Relaxed structures: Fm-3m NaCl(110) on C2/c Bi2Se3O10(110)

6 cells of NaCl(110) on 2 of Bi2Se3O10(110), with [1-11] along [1-12]; the film is strained by +4.6% and −4.2% in the plane and +0.6% along its normal. The learned potential PET-MAD placed the film on the substrate, for up to three pairs of terminations. DFT then relaxed up to 6 Å on each side of the interface, with the rest of the substrate held and the rest of the film rigid, and the same atoms of each slab alone.

The interface (24 Bi, 60 Cl, 60 Na, 120 O and 36 Se atoms), relaxed in r2SCAN+rVV10:
300
Lattice="4.9895 8.1587 0 -11.0677 8.1587 0 0 0 53.76" pbc="T T F"
O -1.883 3.969 7.228
O -4.922 12.128 7.228
Se -0.945 5.338 7.651
Se -3.984 13.496 7.651
O 0.618 4.829 7.847
O -2.421 12.988 7.847
O -4.752 4.721 8.507
O -7.791 12.88 8.507
Se -5.075 6.401 8.661
Se 2.954 6.401 8.661
O -9.153 8.04 9.001
O -1.125 8.04 9.001
O -6.527 8.93 9
O 1.502 8.93 9
Bi -3.015 3.434 9.104
O -3.564 6.995 9.093
Bi -6.054 11.593 9.104
O -6.603 15.153 9.093
O -1.405 5.194 9.388
O -4.445 13.353 9.388
Se -7.992 8.956 9.726
Se 0.036 8.956 9.726
O -8.399 10.561 9.733
O -0.371 10.561 9.733
O -0.912 2.332 9.785
O -3.951 10.491 9.785
O -5.968 6.279 10.147
O 2.061 6.279 10.147
Bi 1.12 4.25 10.302
Bi -1.919 12.408 10.302
Bi -2.169 6.79 10.818
Bi -5.208 14.948 10.818
O -3.29 4.762 11.106
O -6.329 12.921 11.106
Se -1.027 1.764 11.34
O -8.043 8.4 11.287
O -0.014 8.4 11.287
Se -4.066 9.923 11.34
O -3.909 8.288 11.466
O 4.119 8.288 11.466
O -2.549 2.007 11.923
O -0.056 5.457 11.889
O -5.588 10.165 11.923
O -3.095 13.616 11.889
O 0.163 2.527 12.163
O -5.617 4.169 12.21
O 2.411 4.169 12.21
O -2.877 10.686 12.163
Se -4.022 4.433 12.649
Se -7.061 12.592 12.649
Bi -6.23 7.69 12.728
Bi 1.799 7.69 12.728
O -4.122 6.107 13.167
O -7.161 14.266 13.167
Se -0.033 4.947 13.565
O -9.845 8.015 13.574
O -1.816 8.015 13.574
Se -3.072 13.106 13.565
O -1.692 5.171 13.881
O -7.426 9.191 13.889
O 0.603 9.191 13.889
O -4.731 13.33 13.881
O -7.301 6.347 14.196
O 0.728 6.347 14.196
Se -9.084 9.415 14.205
Se -1.056 9.415 14.205
O -4.996 8.256 14.603
O 3.033 8.256 14.603
Bi -2.931 6.66 15.021
Bi -5.97 14.819 15.021
Se -2.031 1.76 15.191
Se -5.07 9.919 15.191
O -3.677 4.234 15.533
O -6.716 12.392 15.533
O -0.372 1.884 15.558
O -3.411 10.043 15.558
O 1.613 3.772 15.769
O -1.426 11.931 15.769
O -9.01 8.916 15.897
O -0.981 8.916 15.897
Se -5.046 4.407 16.444
Se -8.085 12.566 16.444
O -1.118 5.97 16.487
O -4.157 14.129 16.487
O -5.132 6.05 16.642
O 2.897 6.05 16.642
O -5.831 9.608 16.695
O 2.198 9.608 16.695
Bi -6.946 7.642 16.944
Bi 1.083 7.642 16.944
Bi 0.867 1.933 17.433
Bi -2.172 10.092 17.433
O -0.946 3.525 17.734
O -3.287 8.125 17.681
O 4.742 8.125 17.681
O -3.985 11.684 17.734
Se -1.032 5.168 17.933
O -8 11.764 17.89
O 0.029 11.764 17.89
Se -4.071 13.326 17.933
O -8.136 8.818 18.48
O -0.108 8.818 18.48
O -7.691 5.803 18.608
O 0.337 5.803 18.608
O -2.401 5.341 18.843
O -5.706 7.691 18.819
O 2.323 7.691 18.819
O -5.44 13.5 18.843
Se -4.047 7.815 19.185
Se 3.981 7.815 19.185
Bi -3.147 2.915 19.356
Bi -6.186 11.073 19.356
O -1.083 1.319 19.773
O -4.122 9.478 19.773
O 1.223 3.228 20.18
Se -8.062 8.318 20.172
Se -0.033 8.318 20.172
O -1.816 11.387 20.18
O -4.387 4.404 20.496
O -9.72 8.542 20.487
O -1.692 8.542 20.487
O -7.426 12.563 20.496
Se -6.045 4.628 20.811
Se 1.983 4.628 20.811
O -7.301 9.718 20.803
O 0.728 9.718 20.803
O -1.956 3.468 21.21
O -4.996 11.627 21.21
Bi 0.107 1.906 21.609
Bi -2.889 9.998 21.677
Se -5.064 13.31 21.68
Se -2.081 5.139 21.796
O -0.454 5.275 22.229
O 4.425 7.721 22.23
O -3.471 13.502 22.19
O -6.265 7.093 22.414
O -3.617 7.722 22.404
O 2.007 4.135 22.483
O 1.727 7.328 22.473
O -1.016 12.21 22.462
O -1.111 9.174 23.087
O -5.954 13.086 23.146
O -2.938 4.812 23.236
Se -5.039 7.806 23.239
Se 3.082 7.932 23.168
O 3.035 9.579 23.357
O -5.268 9.419 23.481
Bi 1.03 10.91 23.462
Bi -7.101 11.039 23.639
O -9.471 9.724 23.691
Bi -2.128 13.367 24.039
Bi 0.847 5.452 24.097
O -3.278 11.388 24.139
O -8.749 7.206 24.243
O -1.045 6.815 24.533
O 3.255 7.214 24.64
Se -1.057 8.485 24.604
O -4.994 6.984 24.686
O -0.336 3.73 24.753
Se -8.981 8.706 24.902
O -0.407 11.845 24.903
O -8.14 12.495 24.987
O 0.44 8.994 25.101
O -5.741 11.625 25.316
Bi -5.769 14.111 25.288
O -2.855 3.259 25.398
O -7.583 9.414 25.424
O -2.359 8.822 25.504
Se -4.034 11.375 25.675
O -3.803 13.062 25.934
Bi -3.201 5.907 25.95
Se -1.272 3.223 26.088
O -10.073 8.456 26.108
Se -0.282 11.343 26.608
O 1.367 5.423 26.703
Se -8.287 12.685 26.767
O -1.536 4.664 26.999
O -1.863 11.476 27.016
O -7.196 13.991 26.995
O -4.628 4.713 27.135
Na 2.159 7.548 27.656
Cl -3.734 7.207 28.189
Cl -0.434 8.014 28.469
Na 0.049 5.375 28.64
Na -9.24 8.494 28.567
Cl -5.578 11.869 28.627
Cl -2.38 1.813 28.651
Cl 1.14 2.874 28.736
Cl -7.831 6.275 28.707
Na -5.29 9.321 28.84
Na -3.264 4.296 28.942
Na -2.616 11.827 29.036
Cl 2.036 6.215 30.444
Na -2.252 7.627 30.547
Na 0.925 9.047 30.57
Na -7.998 11.738 30.555
Cl -0.245 11.87 30.605
Na -4.801 13.554 30.579
Na -0.594 2.252 30.689
Na -6.153 6.412 30.743
Cl -7.136 9.078 30.699
Cl -3.456 10.015 30.741
Cl -5.737 16.014 30.697
Cl -1.553 4.965 30.77
Cl 1.222 2.955 32.644
Na 0.292 5.625 32.61
Cl -4.296 6.978 32.59
Na 3.628 7.024 32.584
Na -8.905 8.416 32.64
Na -5.351 9.754 32.644
Cl 2.626 9.763 32.639
Cl -6.344 12.473 32.607
Cl -2.9 13.773 32.619
Na -3.365 4.295 32.666
Cl -0.738 8.321 32.651
Na -1.837 11.033 32.66
Na -0.553 2.246 34.63
Cl -1.566 4.966 34.63
Na -6.087 6.326 34.63
Cl 1.942 6.325 34.63
Na -2.579 7.685 34.63
Cl -7.1 9.045 34.63
Na 0.929 9.045 34.63
Cl -3.592 10.405 34.63
Na -8.113 11.765 34.63
Cl -0.084 11.765 34.63
Na -4.605 13.124 34.63
Cl -5.618 15.844 34.63
Cl 1.201 2.926 36.604
Na -3.32 4.286 36.604
Na 0.188 5.646 36.604
Cl -4.333 7.005 36.604
Na 3.696 7.005 36.604
Na -8.853 8.365 36.604
Cl -0.825 8.365 36.604
Na -5.346 9.725 36.604
Cl 2.683 9.725 36.604
Na -1.838 11.085 36.604
Cl -6.359 12.444 36.604
Cl -2.851 13.804 36.604
Na -0.553 2.246 38.578
Cl -1.566 4.966 38.578
Na -6.087 6.326 38.578
Cl 1.942 6.325 38.578
Na -2.579 7.685 38.578
Cl -7.1 9.045 38.578
Na 0.929 9.045 38.578
Cl -3.592 10.405 38.578
Na -8.113 11.765 38.578
Cl -0.084 11.765 38.578
Na -4.605 13.124 38.578
Cl -5.618 15.844 38.578
Cl 1.201 2.926 40.552
Na -3.32 4.286 40.552
Na 0.188 5.646 40.552
Cl -4.333 7.005 40.552
Na 3.696 7.005 40.552
Na -8.853 8.365 40.552
Cl -0.825 8.365 40.552
Na -5.346 9.725 40.552
Cl 2.683 9.725 40.552
Na -1.838 11.085 40.552
Cl -6.359 12.444 40.552
Cl -2.851 13.804 40.552
Na -0.555 2.246 42.512
Na -6.089 6.325 42.512
Na -2.581 7.685 42.512
Na 0.927 9.045 42.512
Na -8.115 11.764 42.512
Na -4.607 13.124 42.512
Cl -1.564 4.964 42.561
Cl 1.944 6.324 42.561
Cl -7.097 9.044 42.561
Cl -3.59 10.403 42.561
Cl -0.082 11.763 42.561
Cl -5.616 15.843 42.561
Cl 1.202 2.922 44.515
Cl -4.332 7.002 44.515
Cl -0.824 8.362 44.515
Cl 2.684 9.721 44.515
Cl -6.358 12.441 44.515
Cl -2.85 13.801 44.515
Na -3.313 4.286 44.597
Na 0.195 5.646 44.597
Na 3.702 7.006 44.597
Na -8.847 8.365 44.597
Na -5.339 9.725 44.597
Na -1.831 11.085 44.597
Na -0.557 2.246 46.364
Na -6.091 6.325 46.364
Na -2.583 7.685 46.364
Na 0.925 9.045 46.364
Na -8.117 11.765 46.364
Na -4.609 13.124 46.364
Cl -1.557 4.962 46.545
Cl 1.951 6.321 46.545
Cl -7.091 9.041 46.545
Cl -3.583 10.401 46.545
Cl -0.075 11.761 46.545
Cl -5.609 15.84 46.545

The strained slab of Fm-3m NaCl(110) alone (60 Cl and 60 Na atoms), relaxed in r2SCAN+rVV10:
120
Lattice="4.9895 8.1587 0 -11.0677 8.1587 0 0 0 32" pbc="T T F"
Cl 1.203 2.927 7.046
Cl -4.331 7.007 7.046
Cl -0.823 8.367 7.046
Cl 2.685 9.726 7.046
Cl -6.357 12.446 7.046
Cl -2.849 13.806 7.046
Na -3.326 4.291 7.226
Na 0.182 5.651 7.226
Na 3.69 7.011 7.226
Na -8.86 8.37 7.226
Na -5.352 9.73 7.226
Na -1.844 11.09 7.226
Na -0.553 2.25 8.994
Na -6.087 6.329 8.994
Na -2.579 7.689 8.994
Na 0.929 9.049 8.994
Na -8.113 11.768 8.994
Na -4.605 13.128 8.994
Cl -1.569 4.969 9.076
Cl 1.939 6.329 9.076
Cl -7.102 9.048 9.076
Cl -3.595 10.408 9.076
Cl -0.087 11.768 9.076
Cl -5.621 15.847 9.076
Cl 1.199 2.931 11.032
Cl -4.335 7.011 11.032
Cl -0.827 8.37 11.032
Cl 2.681 9.73 11.032
Cl -6.361 12.45 11.032
Cl -2.853 13.809 11.032
Na -3.323 4.29 11.076
Na 0.185 5.649 11.076
Na 3.693 7.009 11.076
Na -8.857 8.369 11.076
Na -5.349 9.729 11.076
Na -1.841 11.089 11.076
Na -0.556 2.252 13.038
Cl -1.569 4.972 13.038
Na -6.09 6.332 13.038
Cl 1.939 6.332 13.038
Na -2.582 7.691 13.038
Cl -7.103 9.051 13.038
Na 0.926 9.051 13.038
Cl -3.595 10.411 13.038
Na -8.116 11.771 13.038
Cl -0.087 11.771 13.038
Na -4.608 13.131 13.038
Cl -5.621 15.85 13.038
Cl 1.198 2.932 15.012
Na -3.323 4.292 15.012
Na 0.185 5.652 15.012
Cl -4.336 7.012 15.012
Na 3.693 7.012 15.012
Na -8.857 8.371 15.012
Cl -0.828 8.371 15.012
Na -5.349 9.731 15.012
Cl 2.68 9.731 15.012
Na -1.841 11.091 15.012
Cl -6.362 12.451 15.012
Cl -2.854 13.811 15.012
Na -0.556 2.252 16.986
Cl -1.569 4.972 16.986
Na -6.09 6.332 16.986
Cl 1.939 6.332 16.986
Na -2.582 7.691 16.986
Cl -7.103 9.051 16.986
Na 0.926 9.051 16.986
Cl -3.595 10.411 16.986
Na -8.116 11.771 16.986
Cl -0.087 11.771 16.986
Na -4.608 13.131 16.986
Cl -5.621 15.85 16.986
Cl 1.198 2.932 18.96
Na -3.323 4.292 18.96
Na 0.185 5.652 18.96
Cl -4.336 7.012 18.96
Na 3.693 7.012 18.96
Na -8.857 8.371 18.96
Cl -0.828 8.371 18.96
Na -5.349 9.731 18.96
Cl 2.68 9.731 18.96
Na -1.841 11.091 18.96
Cl -6.362 12.451 18.96
Cl -2.854 13.811 18.96
Na -0.558 2.252 20.92
Na -6.092 6.332 20.92
Na -2.584 7.691 20.92
Na 0.923 9.051 20.92
Na -8.118 11.771 20.92
Na -4.61 13.13 20.92
Cl -1.567 4.971 20.969
Cl 1.941 6.33 20.969
Cl -7.101 9.05 20.969
Cl -3.593 10.41 20.969
Cl -0.085 11.769 20.969
Cl -5.619 15.849 20.969
Cl 1.199 2.929 22.923
Cl -4.335 7.008 22.923
Cl -0.827 8.368 22.923
Cl 2.681 9.728 22.923
Cl -6.361 12.447 22.923
Cl -2.853 13.807 22.923
Na -3.317 4.292 23.005
Na 0.191 5.652 23.005
Na 3.699 7.012 23.005
Na -8.85 8.372 23.005
Na -5.343 9.731 23.005
Na -1.835 11.091 23.005
Na -0.56 2.252 24.772
Na -6.094 6.332 24.772
Na -2.586 7.691 24.772
Na 0.921 9.051 24.772
Na -8.12 11.771 24.772
Na -4.612 13.131 24.772
Cl -1.56 4.968 24.953
Cl 1.947 6.328 24.953
Cl -7.094 9.047 24.953
Cl -3.586 10.407 24.953
Cl -0.079 11.767 24.953
Cl -5.612 15.846 24.953
